Relaxed structures: SrZnC2O6

In SrZnC2O6, every Zn atom was replaced by Mg or Hg. Each began in the structure of SrZnC2O6, and the atoms and the lattice relaxed within its symmetry.

SrMgC2O6 (R-3), relaxed in PBEsol (VASP):
{"group": "R-3", "cell": {"a": 4.916, "c": 16.382}, "sites": [["C", "6c", 0, 0, 0.2398], ["Mg", "3b", 0, 0, 0.5], ["O", "18f", 0.0464, 0.6093, 0.908], ["Sr", "3a", 0, 0, 0]]}

SrHgC2O6 (R-3), relaxed in PBEsol (VASP):
{"group": "R-3", "cell": {"a": 5.147, "c": 17.354}, "sites": [["C", "6c", 0, 0, 0.2444], ["Hg", "3b", 0, 0, 0.5], ["O", "18f", 0.005, 0.2541, 0.2458], ["Sr", "3a", 0, 0, 0]]}

SrHgC2O6 (R-3), relaxed in r2SCAN (VASP):
{"group": "R-3", "cell": {"a": 5.154, "c": 17.484}, "sites": [["C", "6c", 0, 0, 0.2446], ["Hg", "3b", 0, 0, 0.5], ["O", "18f", 0.0071, 0.753, 0.2459], ["Sr", "3a", 0, 0, 0]]}
